Relaxed structures from a DFT study of Cd on B's site at the coherent twin boundary on (111) in BP (F-43m); a rotation twin

They can include metastable forms, forms that only their symmetry keeps from distorting, and reference structures, such as a clean host or a free molecule. Many lattices were held, and may come from another functional. Learned potentials proposed many of the starting structures, and made any amorphous part.

A periodic cell with the fault and a point defect at one site (167 B, 1 Cd and 168 P atoms, charge -1), relaxed in r2SCAN:
336
Lattice="9.6139 -5.5506 0 0 11.1011 0 0 0 36.678" pbc="T T T"
P 7.983 -2.76 1.871
P 3.205 -0.001 1.926
P 6.406 0.004 1.924
P 9.61 -0.004 1.924
P 1.601 2.778 1.927
P 4.833 2.791 1.871
P 8.015 2.775 1.924
P 3.206 5.547 1.924
P 9.611 5.55 1.927
P 6.41 5.555 1.924
P 1.601 8.294 1.871
P 4.801 8.326 1.924
B 9.56 -3.67 2.518
B 3.256 1.88 2.517
B 1.601 10.116 2.517
B 6.401 -3.696 2.576
B 4.806 -0.925 2.582
B 8.003 -0.922 2.576
B 6.415 1.855 2.576
B 1.601 4.626 2.582
B 4.813 4.629 2.576
B 8.01 4.625 2.582
B -0.001 7.393 2.576
B 3.203 7.393 2.576
P 9.332 -3.537 4.429
P 3.486 2.013 4.429
P 1.601 9.85 4.429
P 4.801 -0.922 4.551
P 7.98 -0.886 4.554
P 9.594 1.804 4.554
P 6.458 1.858 4.554
P 1.601 4.62 4.551
P 8.015 4.629 4.551
P 4.836 4.664 4.554
P 3.223 7.355 4.554
P 6.359 7.407 4.554
B 6.4 -1.846 5.205
B 9.562 -1.789 5.199
Cd 1.602 0.925 5.17
B 4.885 0.939 5.199
B 8.011 0.925 5.201
B 9.584 3.626 5.199
B 6.417 3.706 5.205
B 3.254 3.762 5.199
B 1.601 6.467 5.205
B 4.806 6.476 5.201
B 7.933 6.49 5.199
B 3.232 9.177 5.199
P 8.013 -4.621 7.176
P 9.61 -1.854 7.177
P 6.403 -1.847 7.174
P 4.804 0.929 7.177
P 8.01 0.925 7.17
P 3.206 3.697 7.177
P 6.414 3.704 7.174
P 1.601 6.47 7.174
P 4.806 6.476 7.17
P 0.004 9.251 7.177
P 3.199 9.251 7.177
P 1.601 0.926 7.468
B 8.007 -2.773 7.836
B 6.407 0.005 7.833
B 9.61 -0.003 7.833
B 4.81 2.778 7.835
B 8.015 2.775 7.833
B 3.207 5.547 7.833
B 6.41 5.555 7.833
B 1.601 8.321 7.835
B 4.801 8.325 7.833
B 3.226 -0.013 7.905
B 1.602 2.802 7.905
B 9.59 5.538 7.905
P 8.013 -2.776 9.827
P 6.412 0 9.824
P 9.612 0.003 9.824
P 4.804 2.775 9.827
P 8.01 2.773 9.824
P 3.206 5.553 9.824
P 6.406 5.551 9.824
P 1.602 8.329 9.827
P 4.808 8.324 9.824
P 3.231 -0.015 9.872
P 1.602 2.806 9.872
P 9.587 5.536 9.872
B 6.41 -1.851 10.484
B 9.606 -1.84 10.506
B 1.602 0.926 10.5
B 4.819 0.927 10.506
B 8.011 0.925 10.485
B 3.212 3.711 10.506
B 6.407 3.7 10.485
B 9.608 3.689 10.506
B 1.602 6.478 10.485
B 4.807 6.476 10.485
B 7.999 6.478 10.506
B 3.209 9.24 10.506
P 6.409 -1.849 12.445
P 8.012 0.926 12.447
P 6.41 3.701 12.445
P 1.603 6.475 12.445
P 4.807 6.476 12.446
P 8.004 -4.621 12.456
P 9.607 -1.845 12.456
P 1.602 0.926 12.452
P 4.814 0.929 12.456
P 3.212 3.706 12.456
P 0 9.243 12.456
P 3.205 9.243 12.456
B 6.405 -3.697 13.107
B 9.612 -3.698 13.105
B 4.808 -0.925 13.103
B 8.007 -0.922 13.107
B 3.207 1.852 13.104
B 6.413 1.853 13.107
B 1.602 4.627 13.103
B 4.811 4.628 13.107
B 8.011 4.625 13.103
B 0 7.397 13.107
B 3.205 7.396 13.107
B 1.602 10.174 13.104
P 6.407 -3.698 15.064
P 1.603 -0.925 15.062
P 4.808 -0.925 15.062
P 8.009 -0.923 15.064
P 0 1.851 15.062
P 3.206 1.851 15.062
P 6.412 1.852 15.064
P 1.603 4.627 15.062
P 4.81 4.627 15.064
P 8.012 4.626 15.062
P 0.001 7.398 15.064
P 3.205 7.398 15.064
B 4.806 -2.775 15.717
B 8.011 -2.774 15.716
B 0 0 15.715
B 3.205 0 15.715
B 6.409 0.002 15.717
B 1.603 2.776 15.715
B 4.809 2.777 15.716
B 8.014 2.776 15.717
B 0 5.55 15.717
B 3.206 5.55 15.717
B 6.411 5.552 15.717
B 1.603 8.325 15.716
P 4.807 -2.774 17.675
P 8.012 -2.775 17.674
P 0.001 0.001 17.674
P 3.206 0.001 17.674
P 6.41 0.001 17.675
P 1.603 2.776 17.674
P 4.808 2.776 17.674
P 8.013 2.776 17.675
P 0.001 5.551 17.675
P 3.206 5.551 17.675
P 6.411 5.552 17.675
P 1.603 8.326 17.674
B 8.013 -4.625 18.328
B 3.205 -1.85 18.328
B 6.41 -1.849 18.327
B 1.603 0.926 18.327
B 4.808 0.926 18.328
B 8.012 0.926 18.328
B 0.001 3.701 18.328
B 3.206 3.701 18.328
B 6.41 3.701 18.328
B 1.603 6.476 18.328
B 4.808 6.476 18.328
B 0.001 9.251 18.328
P 8.013 -4.625 20.286
P 3.206 -1.849 20.286
P 6.41 -1.849 20.286
P 1.604 0.926 20.286
P 4.808 0.926 20.286
P 8.013 0.926 20.286
P 0.001 3.701 20.286
P 3.206 3.701 20.286
P 6.411 3.701 20.286
P 1.603 6.476 20.286
P 4.808 6.476 20.286
P 0.001 9.252 20.286
B 6.41 -3.7 20.939
B 1.603 -0.925 20.939
B 4.808 -0.924 20.939
B 8.012 -0.925 20.939
B 0.001 1.851 20.939
B 3.206 1.851 20.939
B 6.41 1.851 20.939
B 1.603 4.626 20.939
B 4.808 4.626 20.939
B 8.013 4.626 20.939
B 0.001 7.401 20.939
B 3.205 7.401 20.939
P 6.411 -3.7 22.897
P 1.603 -0.925 22.897
P 4.808 -0.925 22.897
P 8.013 -0.925 22.897
P 0.001 1.851 22.897
P 3.206 1.851 22.897
P 6.41 1.851 22.897
P 1.604 4.626 22.897
P 4.808 4.626 22.897
P 8.013 4.626 22.897
P 0.001 7.401 22.897
P 3.206 7.401 22.897
B 4.808 -2.775 23.55
B 8.013 -2.775 23.55
B 0.001 0.001 23.549
B 3.206 0 23.549
B 6.41 0 23.55
B 1.603 2.776 23.549
B 4.808 2.776 23.55
B 8.013 2.776 23.55
B 0.001 5.551 23.549
B 3.206 5.551 23.55
B 6.41 5.551 23.55
B 1.603 8.326 23.55
P 4.808 -2.775 25.507
P 8.013 -2.775 25.507
P 0.001 0 25.507
P 3.206 0 25.507
P 6.41 0 25.507
P 1.603 2.776 25.507
P 4.808 2.776 25.507
P 8.012 2.776 25.507
P 0.001 5.551 25.507
P 3.206 5.551 25.507
P 6.41 5.551 25.507
P 1.603 8.327 25.508
B 8.013 -4.625 26.16
B 6.41 -1.85 26.161
B 3.206 -1.85 26.161
B 1.603 0.925 26.16
B 4.808 0.925 26.161
B 8.013 0.925 26.16
B 0.001 3.701 26.161
B 3.205 3.701 26.161
B 6.41 3.701 26.161
B 1.603 6.476 26.161
B 4.808 6.476 26.161
B 0.001 9.251 26.161
P 8.012 -4.625 28.143
P 6.41 -1.85 28.143
P 3.205 -1.85 28.143
P 1.603 0.925 28.141
P 4.807 0.925 28.143
P 8.012 0.925 28.143
P 0 3.701 28.143
P 3.205 3.701 28.143
P 6.41 3.701 28.143
P 1.603 6.476 28.143
P 4.807 6.476 28.143
P 0.001 9.251 28.143
B 4.807 -2.775 28.8
B 8.012 -2.775 28.801
B 0.001 0.001 28.799
B 3.204 0.001 28.799
B 6.41 0 28.8
B 1.603 2.775 28.799
B 4.807 2.775 28.801
B 8.012 2.775 28.8
B 0 5.551 28.8
B 3.205 5.551 28.8
B 6.41 5.551 28.8
B 1.603 8.326 28.801
P 4.806 -2.775 30.756
P 8.011 -2.775 30.758
P 0.001 0.001 30.755
P 3.203 0.001 30.755
P 6.408 0.001 30.756
P 1.602 2.774 30.755
P 4.806 2.775 30.758
P 8.012 2.776 30.756
P 0 5.55 30.756
P 3.204 5.55 30.756
P 6.409 5.551 30.756
P 1.602 8.326 30.758
B 6.408 -3.7 31.408
B 1.602 -0.924 31.409
B 4.804 -0.923 31.404
B 8.011 -0.924 31.408
B 0 1.85 31.409
B 3.204 1.85 31.409
B 6.41 1.851 31.408
B 1.602 4.623 31.404
B 4.807 4.626 31.408
B 8.014 4.627 31.404
B -0.001 7.401 31.408
B 3.205 7.401 31.408
P 6.407 -3.699 33.368
P 1.601 -0.925 33.371
P 4.802 -0.923 33.361
P 8.009 -0.924 33.368
P -0.001 1.85 33.371
P 3.203 1.85 33.371
P 6.41 1.852 33.368
P 1.601 4.621 33.361
P 4.808 4.626 33.368
P 8.015 4.628 33.361
P -0.001 7.399 33.368
P 3.203 7.399 33.368
B 8.011 -4.626 34.019
B 3.204 -1.85 34.019
B 6.4 -1.845 34.01
B 1.602 0.925 34.026
B 4.806 0.925 34.019
B 8.011 0.925 34.022
B -0.001 3.701 34.019
B 3.204 3.701 34.019
B 6.417 3.706 34.01
B 9.613 3.7 34.019
B 1.602 6.466 34.01
B 4.806 6.476 34.022
P 8.008 -4.621 35.98
P 9.608 -1.85 35.98
P 6.395 -1.842 35.965
P 1.601 0.925 35.991
P 4.808 0.929 35.98
P 8.01 0.925 35.985
P 3.208 3.7 35.98
P 6.422 3.708 35.965
P 1.601 6.46 35.965
P 4.806 6.476 35.985
P 0.001 9.247 35.98
P 3.201 9.247 35.979
B 7.986 -2.761 36.603
B 3.206 -0.001 36.64
B 6.405 0.003 36.635
B 9.612 -0.003 36.635
B 1.601 2.778 36.64
B 4.831 2.79 36.603
B 8.014 2.777 36.635
B 3.204 5.547 36.635
B 9.61 5.55 36.64
B 6.411 5.553 36.635
B 1.601 8.297 36.603
B 4.802 8.327 36.635

A periodic cell with the fault and a point defect at one site (167 B, 1 Cd and 168 P atoms, charge -1), relaxed in r2SCAN:
336
Lattice="9.6139 -5.5506 0 0 11.1011 0 0 0 36.678" pbc="T T T"
P 4.808 -2.776 1.926
P 8.014 -2.776 1.926
P 0.002 -0.001 1.929
P 3.206 -0.001 1.929
P 6.41 -0.001 1.929
P 1.604 2.774 1.929
P 4.808 2.774 1.929
P 8.012 2.774 1.926
P 0.002 5.549 1.926
P 3.206 5.549 1.929
P 6.41 5.549 1.926
P 1.604 8.326 1.926
B 6.411 -3.701 2.572
B 1.604 -0.926 2.581
B 4.808 -0.926 2.581
B 8.014 -0.926 2.578
B 0.002 1.85 2.581
B 3.206 1.849 2.582
B 6.411 1.85 2.581
B 1.604 4.624 2.58
B 4.809 4.624 2.58
B 8.013 4.624 2.578
B 0.002 7.4 2.572
B 3.206 7.401 2.578
P 6.411 -3.701 4.528
P 1.604 -0.925 4.541
P 4.809 -0.926 4.541
P 8.015 -0.926 4.538
P 0.001 1.85 4.541
P 3.207 1.85 4.544
P 6.411 1.85 4.541
P 1.604 4.626 4.541
P 4.809 4.626 4.541
P 8.012 4.625 4.538
P 0.002 7.401 4.528
P 3.207 7.402 4.538
B 8.009 -4.624 5.184
B 6.413 -1.855 5.184
B 3.207 -1.85 5.193
B 1.604 0.925 5.195
B 4.809 0.925 5.195
B 8.019 0.926 5.184
B 0.002 3.7 5.193
B 3.207 3.701 5.195
B 6.411 3.7 5.193
B 1.601 6.479 5.184
B 4.813 6.479 5.184
B 0 9.246 5.184
P 6.417 -1.857 7.141
P 8.023 0.924 7.141
P 9.61 3.694 7.141
P 1.601 6.485 7.141
P 4.812 6.485 7.141
P 8.004 6.474 7.141
P 3.207 -1.848 7.154
P 1.599 0.923 7.156
P 4.814 0.922 7.156
P 0.003 3.7 7.154
P 3.206 3.707 7.156
P 6.41 3.7 7.154
B 4.812 -2.77 7.805
B 8.016 -2.78 7.805
B 3.207 -0.002 7.811
B 6.435 -0.013 7.778
B 1.603 2.777 7.811
B 4.811 2.777 7.811
B 8.011 2.771 7.805
B 9.593 5.538 7.778
B 0.008 5.552 7.805
B 3.207 5.578 7.779
B 6.405 5.552 7.805
B 1.601 8.331 7.805
P 6.439 -0.015 9.746
P 9.588 5.535 9.746
P 3.207 5.584 9.747
P 4.814 -2.77 9.795
P 8.015 -2.78 9.795
P 3.206 -0.001 9.8
P 1.602 2.777 9.8
P 4.811 2.777 9.8
P 8.012 2.77 9.795
P 0.008 5.554 9.795
P 6.406 5.553 9.795
P 1.6 8.331 9.795
B 1.554 0.897 10.399
B 4.858 0.897 10.399
B 3.206 3.759 10.399
B 3.207 -1.851 10.455
B 6.419 -1.854 10.453
B 8.021 0.921 10.453
B 0.001 3.702 10.455
B 6.412 3.702 10.455
B 9.608 3.697 10.453
B 1.604 6.486 10.453
B 4.809 6.486 10.453
B 8.006 6.472 10.453
P 1.335 0.771 12.309
P 5.078 0.77 12.309
P 3.207 4.013 12.31
P 6.441 -1.887 12.428
P 3.207 -1.845 12.421
P 8.062 0.92 12.427
P 0.006 3.699 12.421
P 6.407 3.699 12.421
P 9.586 3.663 12.428
P 1.586 6.522 12.428
P 4.828 6.522 12.428
P 7.965 6.47 12.428
B 6.411 -3.699 13.076
B 9.539 -3.713 13.07
B 4.859 -0.984 13.07
B 8.022 -0.928 13.076
B 6.488 1.838 13.07
Cd 3.206 1.851 13.102
B 8.005 4.621 13.077
B 1.577 4.7 13.07
B 4.836 4.699 13.07
B 0.002 7.402 13.076
B 3.207 7.411 13.076
B 1.555 10.117 13.07
P 6.411 -3.699 15.048
P 1.601 -0.923 15.048
P 4.811 -0.923 15.048
P 8.018 -0.926 15.046
P 0.001 1.848 15.048
P 6.411 1.849 15.048
P 1.606 4.628 15.048
P 4.806 4.628 15.048
P 8.008 4.624 15.046
P 0.002 7.402 15.048
P 3.207 7.407 15.046
P 3.206 1.851 15.405
B 4.81 -2.772 15.707
B 8.015 -2.776 15.707
B 6.414 -0.001 15.704
B 8.011 2.774 15.707
B 9.611 5.549 15.704
B 0.004 5.551 15.707
B 3.206 5.556 15.704
B 6.408 5.551 15.707
B 1.603 8.329 15.707
B 3.206 -0.039 15.783
B 1.569 2.796 15.783
B 4.842 2.796 15.783
P 8.011 -2.772 17.677
P 0 0 17.671
P 3.205 -0.04 17.719
P 6.411 0.001 17.671
P 9.612 0.001 17.677
P 1.567 2.797 17.718
P 4.843 2.797 17.719
P 8.014 2.779 17.677
P 3.205 5.553 17.671
P 6.413 5.552 17.677
P 1.604 8.324 17.677
P 4.807 8.324 17.677
B 8.013 -4.623 18.329
B 6.408 -1.849 18.329
B 1.598 0.924 18.337
B 4.811 0.924 18.337
B 8.011 0.928 18.329
B 3.205 3.706 18.337
B 1.602 6.475 18.329
B 4.809 6.475 18.329
B 0.002 9.252 18.329
B 9.594 -1.837 18.366
B 6.43 3.713 18.366
B 3.205 9.228 18.366
P 8.013 -4.624 20.293
P 6.408 -1.849 20.293
P 9.601 -1.842 20.312
P 1.6 0.924 20.296
P 4.809 0.924 20.296
P 8.01 0.926 20.293
P 3.205 3.704 20.296
P 6.422 3.708 20.312
P 1.602 6.475 20.293
P 4.807 6.475 20.293
P 3.204 9.237 20.312
P 0.001 9.252 20.293
B 6.409 -3.7 20.946
B 3.204 1.851 20.946
B 0 7.401 20.946
B 9.611 -3.698 20.952
B 4.806 -0.928 20.952
B 8.004 -0.92 20.959
B 6.411 1.852 20.952
B 1.599 4.627 20.952
B 4.809 4.627 20.952
B 8.019 4.63 20.959
B 3.204 7.392 20.959
B 1.602 10.174 20.952
P 6.408 -3.701 22.907
P 9.612 -3.701 22.91
P 4.807 -0.926 22.91
P 8.006 -0.923 22.914
P 3.204 1.85 22.907
P 6.409 1.85 22.91
P 9.613 1.85 22.907
P 1.601 4.626 22.91
P 4.807 4.626 22.911
P 8.015 4.628 22.914
P 3.203 7.395 22.914
P 1.601 10.175 22.911
B 8.009 -2.775 23.563
B 0.001 0.001 23.568
B 3.204 -0.001 23.562
B 6.406 0.001 23.568
B 9.611 0 23.563
B 1.601 2.775 23.562
B 4.806 2.775 23.562
B 8.012 2.776 23.563
B 3.204 5.548 23.568
B 6.409 5.551 23.564
B 1.601 8.324 23.563
B 4.806 8.324 23.563
P 8.01 -2.776 25.521
P 0 0 25.523
P 3.203 -0.001 25.52
P 6.407 0 25.523
P 9.612 0 25.521
P 1.601 2.775 25.52
P 4.806 2.775 25.52
P 8.011 2.775 25.521
P 3.203 5.548 25.523
P 6.409 5.55 25.521
P 1.601 8.325 25.521
P 4.806 8.324 25.521
B 8.011 -4.626 26.176
B 6.407 -1.851 26.176
B 9.612 -1.851 26.175
B 1.602 0.925 26.176
B 4.805 0.925 26.176
B 8.01 0.925 26.176
B 3.203 3.699 26.176
B 6.408 3.7 26.175
B 1.601 6.474 26.176
B 4.806 6.474 26.176
B 3.203 9.25 26.175
B -0.001 9.25 26.176
P 6.408 -1.851 28.158
P 9.612 -1.851 28.158
P 1.602 0.924 28.158
P 4.805 0.924 28.158
P 8.01 0.924 28.158
P 3.203 3.699 28.158
P 6.408 3.699 28.158
P 9.613 3.699 28.158
P 1.601 6.474 28.158
P 4.806 6.474 28.158
P 8.01 6.475 28.158
P 3.203 9.25 28.158
B 8.01 -2.776 28.816
B 3.203 -0.001 28.816
B 6.408 -0.001 28.816
B 9.612 -0.001 28.816
B 1.601 2.774 28.817
B 4.806 2.774 28.817
B 8.011 2.774 28.816
B 3.203 5.549 28.816
B 6.408 5.55 28.816
B 1.601 8.324 28.816
B 4.806 8.324 28.816
B -0.001 11.1 28.816
P 8.011 -2.777 30.772
P 3.204 -0.002 30.772
P 6.408 -0.002 30.772
P 9.613 -0.002 30.772
P 1.601 2.774 30.772
P 4.806 2.774 30.772
P 8.01 2.774 30.772
P 3.204 5.549 30.772
P 6.408 5.549 30.772
P 9.613 5.549 30.772
P 1.601 8.324 30.772
P 4.806 8.324 30.772
B 4.806 -0.927 31.424
B 8.011 -0.927 31.424
B -0.001 1.848 31.424
B 3.204 1.849 31.424
B 6.408 1.848 31.424
B 1.602 4.624 31.424
B 4.806 4.624 31.424
B 8.011 4.624 31.424
B -0.001 7.399 31.424
B 3.204 7.399 31.424
B 6.408 7.399 31.424
B 1.601 10.174 31.424
P 4.807 -0.927 33.383
P 8.012 -0.927 33.383
P 0 1.848 33.383
P 3.204 1.848 33.383
P 6.409 1.848 33.383
P 1.602 4.624 33.383
P 4.806 4.624 33.383
P 8.011 4.623 33.383
P 0 7.399 33.383
P 3.204 7.399 33.383
P 6.409 7.399 33.383
P 1.602 10.174 33.383
B 3.205 -1.851 34.034
B 6.409 -1.852 34.035
B 1.602 0.923 34.036
B 4.807 0.923 34.035
B 8.012 0.923 34.035
B 0.001 3.698 34.034
B 3.205 3.699 34.036
B 6.409 3.698 34.034
B 1.602 6.474 34.035
B 4.807 6.474 34.035
B 8.011 6.474 34.035
B 0 9.249 34.035
P 3.205 -1.851 35.993
P 6.41 -1.852 35.994
P 1.603 0.923 35.995
P 4.808 0.923 35.995
P 8.012 0.923 35.994
P 0.002 3.698 35.993
P 3.205 3.699 35.995
P 6.409 3.698 35.993
P 1.603 6.474 35.994
P 4.807 6.474 35.994
P 8.012 6.474 35.994
P 0.001 9.249 35.994
B 4.807 -2.776 36.645
B 8.014 -2.777 36.645
B 0.001 -0.001 36.647
B 3.206 -0.001 36.647
B 6.41 -0.001 36.647
B 1.604 2.774 36.647
B 4.808 2.774 36.647
B 8.012 2.774 36.645
B 0.001 5.548 36.645
B 3.206 5.549 36.647
B 6.41 5.548 36.645
B 1.604 8.325 36.645

A periodic cell with the fault and a point defect at one site (167 B, 1 Cd and 168 P atoms, charge -1), relaxed in r2SCAN:
336
Lattice="9.6139 -5.5506 0 0 11.1011 0 0 0 36.678" pbc="T T T"
P 4.808 -2.775 1.932
P 8.012 -2.775 1.932
P 0.001 0 1.933
P 3.205 0 1.932
P 6.41 0 1.932
P 1.603 2.775 1.932
P 4.807 2.775 1.932
P 8.012 2.776 1.932
P 0.001 5.551 1.932
P 3.205 5.551 1.932
P 6.41 5.551 1.932
P 1.603 8.326 1.932
B 6.41 -3.7 2.585
B 1.603 -0.925 2.585
B 4.808 -0.925 2.583
B 8.013 -0.924 2.583
B 0.001 1.851 2.585
B 3.205 1.85 2.584
B 6.41 1.851 2.583
B 1.603 4.626 2.583
B 4.808 4.625 2.583
B 8.012 4.626 2.585
B 0.001 7.402 2.584
B 3.206 7.401 2.583
P 6.41 -3.701 4.544
P 1.603 -0.925 4.545
P 4.808 -0.926 4.542
P 8.013 -0.925 4.542
P 3.205 1.85 4.544
P 0.001 1.85 4.545
P 6.409 1.85 4.542
P 1.602 4.626 4.542
P 4.807 4.625 4.542
P 8.012 4.625 4.545
P 0.001 7.401 4.544
P 3.206 7.401 4.542
B 8.013 -4.626 5.197
B 3.206 -1.85 5.195
B 6.411 -1.849 5.193
B 1.602 0.925 5.197
B 4.808 0.924 5.193
B 8.011 0.926 5.193
B 0.001 3.701 5.195
B 3.204 3.701 5.193
B 6.409 3.7 5.195
B 1.604 6.476 5.193
B 4.807 6.474 5.193
B 0.001 9.252 5.197
P 8.013 -4.626 7.156
P 3.207 -1.852 7.154
P 6.412 -1.85 7.151
P 1.602 0.924 7.156
P 4.807 0.922 7.151
P 8.01 0.927 7.151
P 0 3.703 7.154
P 3.203 3.701 7.151
P 6.407 3.699 7.154
P 1.604 6.477 7.151
P 4.808 6.473 7.151
P 0 9.251 7.156
B 4.815 -2.78 7.799
B 8.012 -2.775 7.807
B 0.001 0 7.813
B 3.206 -0.001 7.807
B 6.41 0 7.808
B 1.603 2.776 7.807
B 4.8 2.771 7.798
B 8.011 2.775 7.807
B 0.001 5.559 7.798
B 3.205 5.55 7.808
B 6.409 5.55 7.806
B 1.604 8.325 7.807
P 4.821 -2.783 9.776
P 8.015 -2.771 9.791
P 0.001 0 9.801
P 3.208 -0.005 9.79
P 6.41 0 9.794
P 1.6 2.779 9.791
P 4.794 2.767 9.776
P 8.007 2.775 9.791
P 6.407 5.546 9.79
P 0.001 5.566 9.776
P 3.205 5.55 9.794
P 1.608 8.325 9.79
B 3.229 -1.864 10.422
B 6.413 -1.851 10.45
B 4.805 0.922 10.45
B 8.011 0.928 10.45
B 0.001 3.728 10.422
B 3.202 3.699 10.45
B 6.386 3.686 10.422
B 1.604 6.479 10.45
B 4.81 6.473 10.45
B 8.01 -4.625 10.455
B 1.605 0.926 10.455
B 0.001 9.248 10.455
P 8.01 -4.625 12.417
P 3.231 -1.866 12.366
P 6.414 -1.85 12.414
P 1.605 0.926 12.417
P 4.806 0.92 12.414
P 8.01 0.928 12.414
P 0 3.73 12.366
P 3.201 3.7 12.414
P 6.384 3.685 12.366
P 1.606 6.479 12.414
P 4.809 6.471 12.414
P 0.001 9.248 12.417
B 1.652 -0.954 13.011
B 0 1.907 13.01
B 7.963 4.596 13.01
B 6.409 -3.701 13.07
B 4.814 -0.93 13.066
B 8.012 -0.918 13.066
B 3.206 1.85 13.07
B 6.403 1.846 13.066
B 1.603 4.633 13.066
B 4.8 4.621 13.066
B 0.001 7.399 13.07
B 3.212 7.396 13.066
P 1.874 -1.082 14.924
P 0.001 2.163 14.923
P 7.741 4.468 14.923
P 6.414 -3.703 15.038
P 4.855 -0.932 15.044
P 7.993 -0.881 15.044
P 3.201 1.847 15.038
P 6.38 1.811 15.044
P 4.759 4.618 15.044
P 1.622 4.67 15.044
P 0.001 7.405 15.038
P 3.235 7.362 15.044
B 4.816 -2.78 15.693
B 7.985 -2.703 15.687
Cd 0 0 15.713
B 3.282 -0.014 15.686
B 6.409 -0.001 15.693
B 7.962 2.715 15.687
B 1.63 2.848 15.687
B 4.799 2.77 15.693
B 6.333 5.537 15.687
B 0 5.559 15.693
B 3.205 5.55 15.693
B 1.652 8.265 15.686
P 4.812 -2.778 17.663
P 8.014 -2.774 17.665
P 3.205 -0.003 17.665
P 6.409 -0.001 17.664
P 1.6 2.776 17.665
P 4.803 2.772 17.663
P 8.009 2.776 17.665
P 3.205 5.55 17.664
P 6.409 5.547 17.665
P 0 5.555 17.663
P 1.605 8.327 17.665
P 0 -0.001 18.018
B 3.209 -1.853 18.321
B 6.412 -1.851 18.324
B 4.805 0.923 18.324
B 8.011 0.927 18.324
B 0 3.704 18.321
B 3.202 3.699 18.324
B 6.406 3.697 18.321
B 1.603 6.478 18.324
B 4.809 6.473 18.324
B 7.978 -4.606 18.399
B 1.637 0.944 18.399
B 0 9.211 18.399
P 7.977 -4.606 20.335
P 3.206 -1.851 20.288
P 6.407 -1.85 20.294
P 1.638 0.945 20.335
P 4.809 0.927 20.294
P 8.013 0.922 20.294
P 0 3.701 20.288
P 3.208 3.7 20.293
P 6.409 3.699 20.288
P 1.602 6.473 20.294
P 4.806 6.477 20.294
P 0.001 9.21 20.335
B 4.807 -0.924 20.946
B 8.011 -0.927 20.946
B 6.411 1.849 20.946
B 1.604 4.624 20.946
B 4.808 4.627 20.946
B 3.203 7.4 20.946
B 6.389 -3.689 20.983
B 1.607 -0.928 20.954
B 0 1.854 20.953
B 3.225 1.861 20.983
B 8.008 4.623 20.953
B 0 7.377 20.983
P 6.397 -3.693 22.928
P 1.606 -0.927 22.912
P 4.806 -0.925 22.909
P 8.012 -0.927 22.909
P 0.001 1.853 22.912
P 3.218 1.857 22.928
P 6.411 1.85 22.909
P 1.603 4.624 22.909
P 4.809 4.626 22.909
P 8.01 4.624 22.912
P 0.001 7.386 22.928
P 3.204 7.401 22.909
B 4.8 -2.771 23.576
B 8.01 -2.774 23.568
B 0 0 23.562
B 3.207 0.001 23.568
B 6.41 0 23.563
B 1.605 2.776 23.568
B 4.815 2.779 23.576
B 8.012 2.772 23.568
B 0 5.542 23.576
B 3.205 5.55 23.563
B 6.407 5.552 23.568
B 1.603 8.323 23.568
P 4.803 -2.773 25.529
P 8.012 -2.775 25.526
P 0.001 0 25.522
P 3.206 0 25.526
P 6.41 0 25.522
P 1.603 2.776 25.526
P 4.812 2.778 25.529
P 8.012 2.774 25.526
P 0.001 5.545 25.529
P 3.205 5.55 25.522
P 6.409 5.55 25.526
P 1.603 8.325 25.526
B 8.012 -4.626 26.178
B 3.203 -1.849 26.184
B 6.409 -1.85 26.18
B 1.603 0.925 26.178
B 4.809 0.926 26.18
B 8.012 0.923 26.18
B 0.001 3.698 26.184
B 3.206 3.701 26.18
B 6.412 3.701 26.184
B 1.603 6.474 26.18
B 4.806 6.476 26.18
B 0.001 9.251 26.178
P 8.012 -4.626 28.161
P 6.409 -1.85 28.162
P 3.204 -1.85 28.164
P 1.603 0.925 28.161
P 4.808 0.925 28.162
P 8.012 0.924 28.162
P 0 3.699 28.164
P 3.205 3.701 28.162
P 6.411 3.701 28.164
P 1.603 6.475 28.162
P 4.807 6.476 28.162
P 0 9.251 28.161
B 4.807 -2.775 28.821
B 8.012 -2.776 28.821
B 0.001 0 28.82
B 3.205 0 28.821
B 6.41 0 28.821
B 1.603 2.775 28.821
B 4.808 2.775 28.821
B 8.013 2.775 28.821
B 0.001 5.55 28.821
B 3.205 5.55 28.821
B 6.41 5.551 28.821
B 1.602 8.325 28.821
P 4.808 -2.775 30.777
P 8.012 -2.776 30.777
P 0.001 0 30.776
P 3.205 0 30.777
P 6.41 0 30.777
P 1.603 2.775 30.777
P 4.807 2.775 30.777
P 8.013 2.775 30.777
P 0.001 5.55 30.777
P 3.205 5.55 30.776
P 6.41 5.551 30.777
P 1.602 8.325 30.777
B 6.41 -3.7 31.43
B 1.603 -0.925 31.429
B 4.807 -0.925 31.429
B 8.012 -0.925 31.429
B 0.001 1.85 31.429
B 3.205 1.85 31.43
B 6.41 1.85 31.429
B 1.603 4.625 31.429
B 4.808 4.626 31.429
B 8.012 4.625 31.429
B 0.001 7.4 31.43
B 3.205 7.401 31.429
P 6.41 -3.7 33.388
P 1.603 -0.925 33.387
P 4.807 -0.925 33.388
P 8.012 -0.925 33.388
P 0.001 1.85 33.387
P 3.205 1.85 33.388
P 6.41 1.85 33.388
P 1.603 4.625 33.388
P 4.808 4.626 33.387
P 8.012 4.626 33.387
P 0.001 7.401 33.388
P 3.205 7.401 33.387
B 8.012 -4.625 34.04
B 3.205 -1.85 34.04
B 6.41 -1.85 34.04
B 1.603 0.925 34.04
B 4.808 0.925 34.04
B 8.012 0.925 34.04
B 0.001 3.7 34.04
B 3.205 3.701 34.04
B 6.41 3.701 34.04
B 1.603 6.476 34.04
B 4.808 6.476 34.04
B 0.001 9.251 34.04
P 8.012 -4.625 35.999
P 3.205 -1.85 35.999
P 6.41 -1.85 35.999
P 1.603 0.925 35.999
P 4.807 0.925 35.999
P 8.012 0.925 35.999
P 0.001 3.701 35.999
P 3.205 3.701 35.999
P 6.41 3.701 35.999
P 1.603 6.476 35.999
P 4.808 6.476 35.999
P 0.001 9.251 35.999
B 4.808 -2.775 36.651
B 8.012 -2.775 36.651
B 0.001 0 36.652
B 3.205 0 36.651
B 6.41 0 36.651
B 1.603 2.775 36.651
B 4.807 2.775 36.651
B 8.012 2.776 36.651
B 0.001 5.551 36.651
B 3.205 5.551 36.651
B 6.41 5.551 36.651
B 1.603 8.326 36.651
